Relaxed surfaces of PtAg2 (Cmcm)

Miller indices refer to the conventional cell with roughly a = 2.8 Å, b = 14.8 Å, c = 4.7 Å. A slab's termination, or an adsorbate's site, needn't be the most stable one. Unless it was free, the lattice is the bulk crystal's, which may come from another functional.

A (010) slab (8 Ag and 4 Pt atoms), relaxed in r2SCAN:
12
Lattice="2.8106 0 0 0 4.7196 0 0 0 27.7057" pbc="T T F"
Ag 0 1.18 7.325
Pt 1.405 3.54 8.027
Ag 1.405 1.18 9.754
Ag 0 3.54 10.512
Pt 0 1.18 12.19
Ag 1.405 3.54 13.019
Ag 1.405 1.18 14.687
Pt 0 3.54 15.516
Ag 0 1.18 17.194
Ag 1.405 3.54 17.951
Pt 1.405 1.18 19.679
Ag 0 3.54 20.38

A (010) slab with O added as an adsorbate (32 Ag, 1 O and 16 Pt atoms), relaxed in r2SCAN with the first 24 atoms held:
49
Lattice="5.6212 4.7196 0 -5.6212 4.7196 0 0 0 27.7057" pbc="T T F"
Ag 0 1.18 6.075
Ag -2.811 5.899 6.075
Ag 0 5.899 6.075
Ag 2.811 5.899 6.075
Pt -4.216 3.54 6.777
Pt -1.405 3.54 6.777
Pt 1.405 3.54 6.777
Pt 4.216 3.54 6.777
Ag -1.405 1.18 8.504
Ag 1.405 1.18 8.504
Ag -1.405 5.899 8.504
Ag 1.405 5.899 8.504
Ag -2.811 3.54 9.262
Ag 0 3.54 9.262
Ag 2.811 3.54 9.262
Ag 0 8.259 9.262
Pt 0 1.18 10.94
Pt -2.811 5.899 10.94
Pt 0 5.899 10.94
Pt 2.811 5.899 10.94
Ag -4.216 3.54 11.769
Ag -1.405 3.54 11.769
Ag 1.405 3.54 11.769
Ag 4.216 3.54 11.769
Ag -1.402 1.178 13.433
Ag 1.402 1.178 13.433
Ag -1.405 5.897 13.424
Ag 1.405 5.897 13.424
Pt -2.81 3.537 14.272
Pt 0 3.534 14.277
Pt 2.81 3.537 14.272
Pt 0 8.259 14.277
Ag -2.801 5.896 15.92
Ag 0 5.896 15.921
Ag 2.801 5.896 15.92
Ag 0 1.176 15.972
Ag -4.218 3.546 16.723
Ag -1.403 3.525 16.723
Ag 1.403 3.525 16.723
Ag 4.218 3.546 16.723
Pt -1.389 5.895 18.385
Pt 1.389 5.895 18.385
Pt -4.055 5.895 18.466
Pt 4.055 5.895 18.466
Ag -2.811 3.535 19.174
Ag 2.811 3.535 19.174
Ag 0 3.606 19.21
Ag 0 8.186 19.208
O 0 1.183 19.696

A (010) slab with O added as an adsorbate (32 Ag, 1 O and 16 Pt atoms), relaxed in r2SCAN with the first 24 atoms held:
49
Lattice="5.6212 4.7196 0 -5.6212 4.7196 0 0 0 27.7057" pbc="T T F"
Ag 0 1.18 6.075
Ag -2.811 5.899 6.075
Ag 0 5.899 6.075
Ag 2.811 5.899 6.075
Pt -4.216 3.54 6.777
Pt -1.405 3.54 6.777
Pt 1.405 3.54 6.777
Pt 4.216 3.54 6.777
Ag -1.405 1.18 8.504
Ag 1.405 1.18 8.504
Ag -1.405 5.899 8.504
Ag 1.405 5.899 8.504
Ag -2.811 3.54 9.262
Ag 0 3.54 9.262
Ag 2.811 3.54 9.262
Ag 0 8.259 9.262
Pt 0 1.18 10.94
Pt -2.811 5.899 10.94
Pt 0 5.899 10.94
Pt 2.811 5.899 10.94
Ag -4.216 3.54 11.769
Ag -1.405 3.54 11.769
Ag 1.405 3.54 11.769
Ag 4.216 3.54 11.769
Ag -1.405 1.179 13.438
Ag 1.403 1.185 13.432
Ag -1.405 5.899 13.42
Ag 1.408 5.904 13.432
Pt -2.808 3.534 14.278
Pt -0.002 3.534 14.278
Pt 2.806 3.546 14.274
Pt 0.004 8.265 14.274
Ag -2.812 5.901 15.904
Ag 0.002 5.901 15.904
Ag -0.013 1.179 15.955
Ag 2.824 5.899 15.955
Ag -4.204 3.543 16.722
Ag -1.405 3.542 16.749
Ag 1.394 3.543 16.722
Ag 4.216 3.55 16.702
Pt -4.176 5.892 18.384
Pt -1.405 5.925 18.358
Pt 1.365 5.892 18.384
Pt 4.216 5.875 18.534
Ag 2.813 3.517 19.14
Ag -0.003 8.237 19.14
Ag -2.869 3.647 19.237
Ag 0.058 3.647 19.237
O -1.405 2.241 20.113

A (010) slab with OH added as an adsorbate (32 Ag, 1 H, 1 O and 16 Pt atoms), relaxed in r2SCAN with the first 24 atoms held:
50
Lattice="5.6212 4.7196 0 -5.6212 4.7196 0 0 0 27.7057" pbc="T T F"
Ag 0 1.18 6.075
Ag -2.811 5.899 6.075
Ag 0 5.899 6.075
Ag 2.811 5.899 6.075
Pt -4.216 3.54 6.777
Pt -1.405 3.54 6.777
Pt 1.405 3.54 6.777
Pt 4.216 3.54 6.777
Ag -1.405 1.18 8.504
Ag 1.405 1.18 8.504
Ag -1.405 5.899 8.504
Ag 1.405 5.899 8.504
Ag -2.811 3.54 9.262
Ag 0 3.54 9.262
Ag 2.811 3.54 9.262
Ag 0 8.259 9.262
Pt 0 1.18 10.94
Pt -2.811 5.899 10.94
Pt 0 5.899 10.94
Pt 2.811 5.899 10.94
Ag -4.216 3.54 11.769
Ag -1.405 3.54 11.769
Ag 1.405 3.54 11.769
Ag 4.216 3.54 11.769
Ag -1.405 1.182 13.434
Ag 1.401 1.179 13.438
Ag -1.405 5.901 13.423
Ag 1.409 5.899 13.438
Pt -2.813 3.541 14.268
Pt 0.002 3.541 14.268
Pt 2.816 3.542 14.278
Pt -0.006 8.262 14.278
Ag -2.81 5.89 15.918
Ag -0.001 5.89 15.918
Ag -0.015 1.174 15.957
Ag 2.826 5.894 15.957
Ag -1.405 3.505 16.707
Ag 1.414 3.537 16.716
Ag 1.396 8.257 16.716
Ag -1.405 8.253 16.755
Pt -4.171 5.914 18.404
Pt -1.405 5.9 18.385
Pt 1.36 5.914 18.404
Pt -1.405 1.221 18.461
Ag -2.8 3.566 19.147
Ag -0.011 3.566 19.147
Ag 2.734 3.491 19.216
Ag 0.077 8.21 19.216
O 4.216 4.884 20.338
H 4.216 5.499 21.078

A (010) slab with OH added as an adsorbate (32 Ag, 1 H, 1 O and 16 Pt atoms), relaxed in r2SCAN with the first 24 atoms held:
50
Lattice="5.6212 4.7196 0 -5.6212 4.7196 0 0 0 27.7057" pbc="T T F"
Ag 0 1.18 6.075
Ag -2.811 5.899 6.075
Ag 0 5.899 6.075
Ag 2.811 5.899 6.075
Pt -4.216 3.54 6.777
Pt -1.405 3.54 6.777
Pt 1.405 3.54 6.777
Pt 4.216 3.54 6.777
Ag -1.405 1.18 8.504
Ag 1.405 1.18 8.504
Ag -1.405 5.899 8.504
Ag 1.405 5.899 8.504
Ag -2.811 3.54 9.262
Ag 0 3.54 9.262
Ag 2.811 3.54 9.262
Ag 0 8.259 9.262
Pt 0 1.18 10.94
Pt -2.811 5.899 10.94
Pt 0 5.899 10.94
Pt 2.811 5.899 10.94
Ag -4.216 3.54 11.769
Ag -1.405 3.54 11.769
Ag 1.405 3.54 11.769
Ag 4.216 3.54 11.769
Ag 1.4 1.18 13.438
Ag -1.405 5.898 13.422
Ag 1.41 5.9 13.44
Ag 4.215 5.897 13.436
Pt -2.805 3.536 14.27
Pt -0.003 3.537 14.273
Pt 2.807 3.54 14.267
Pt -0.002 8.26 14.264
Ag -2.812 5.908 15.915
Ag -0.001 5.909 15.916
Ag -0.016 1.185 15.959
Ag 2.83 5.903 15.969
Ag -4.212 3.542 16.693
Ag -1.397 3.548 16.732
Ag 1.394 3.539 16.717
Ag 4.209 3.57 16.704
Pt -4.166 5.888 18.405
Pt -1.411 5.901 18.385
Pt 1.36 5.879 18.402
Pt 4.216 5.872 18.484
Ag 2.814 3.52 19.14
Ag -2.859 3.554 19.14
Ag 0.001 8.229 19.125
Ag 0.046 3.605 19.224
O -1.188 2.029 20.395
H -0.633 1.446 20.924

A (010) slab with OH added as an adsorbate (32 Ag, 1 H, 1 O and 16 Pt atoms), relaxed in r2SCAN with the first 24 atoms held:
50
Lattice="5.6212 4.7196 0 -5.6212 4.7196 0 0 0 27.7057" pbc="T T F"
Ag 0 1.18 6.075
Ag -2.811 5.899 6.075
Ag 0 5.899 6.075
Ag 2.811 5.899 6.075
Pt -4.216 3.54 6.777
Pt -1.405 3.54 6.777
Pt 1.405 3.54 6.777
Pt 4.216 3.54 6.777
Ag -1.405 1.18 8.504
Ag 1.405 1.18 8.504
Ag -1.405 5.899 8.504
Ag 1.405 5.899 8.504
Ag -2.811 3.54 9.262
Ag 0 3.54 9.262
Ag 2.811 3.54 9.262
Ag 0 8.259 9.262
Pt 0 1.18 10.94
Pt -2.811 5.899 10.94
Pt 0 5.899 10.94
Pt 2.811 5.899 10.94
Ag -4.216 3.54 11.769
Ag -1.405 3.54 11.769
Ag 1.405 3.54 11.769
Ag 4.216 3.54 11.769
Ag -1.405 1.181 13.426
Ag -4.215 5.897 13.428
Ag -1.405 5.901 13.426
Ag 1.406 5.904 13.427
Pt -2.8 3.541 14.271
Pt 0.006 3.54 14.281
Pt 2.806 3.54 14.281
Pt -0.01 8.261 14.271
Ag -0.001 1.177 15.921
Ag -2.808 5.896 15.921
Ag -0.001 5.898 15.919
Ag 2.814 5.898 15.919
Ag -1.377 3.538 16.743
Ag 4.189 3.538 16.743
Ag 1.406 8.253 16.693
Ag 1.406 3.538 16.77
Pt -1.403 1.187 18.393
Pt -4.215 5.871 18.358
Pt -1.405 5.906 18.393
Pt 1.407 5.935 18.357
Ag -2.815 3.546 19.137
Ag 0.007 8.266 19.137
Ag -0.042 3.53 19.257
Ag 2.856 3.53 19.256
O 1.407 3.73 20.897
H 1.407 4.637 21.221

A (010) slab with OH added as an adsorbate (32 Ag, 1 H, 1 O and 16 Pt atoms), relaxed in r2SCAN with the first 24 atoms held:
50
Lattice="5.6212 4.7196 0 -5.6212 4.7196 0 0 0 27.7057" pbc="T T F"
Ag 0 1.18 6.075
Ag -2.811 5.899 6.075
Ag 0 5.899 6.075
Ag 2.811 5.899 6.075
Pt -4.216 3.54 6.777
Pt -1.405 3.54 6.777
Pt 1.405 3.54 6.777
Pt 4.216 3.54 6.777
Ag -1.405 1.18 8.504
Ag 1.405 1.18 8.504
Ag -1.405 5.899 8.504
Ag 1.405 5.899 8.504
Ag -2.811 3.54 9.262
Ag 0 3.54 9.262
Ag 2.811 3.54 9.262
Ag 0 8.259 9.262
Pt 0 1.18 10.94
Pt -2.811 5.899 10.94
Pt 0 5.899 10.94
Pt 2.811 5.899 10.94
Ag -4.216 3.54 11.769
Ag -1.405 3.54 11.769
Ag 1.405 3.54 11.769
Ag 4.216 3.54 11.769
Ag -1.402 1.18 13.442
Ag 1.401 1.18 13.437
Ag -1.413 5.899 13.438
Ag 1.404 5.899 13.422
Pt -2.815 3.54 14.264
Pt -0.002 3.536 14.267
Pt 2.807 3.54 14.264
Pt -0.002 8.263 14.267
Ag -0.001 5.899 15.915
Ag 2.81 5.899 15.922
Ag 0.016 1.18 15.981
Ag -2.832 5.899 15.959
Ag -4.217 3.545 16.708
Ag -1.416 3.538 16.699
Ag 1.404 3.534 16.708
Ag 4.205 3.541 16.699
Pt -1.348 5.899 18.388
Pt 1.415 5.899 18.398
Pt 4.16 5.899 18.436
Pt 1.385 1.18 18.499
Ag -0.021 3.557 19.12
Ag -0.021 8.242 19.12
Ag -2.809 3.542 19.165
Ag 2.812 3.538 19.165
O -3.926 5.899 20.519
H 0.819 1.18 20.927
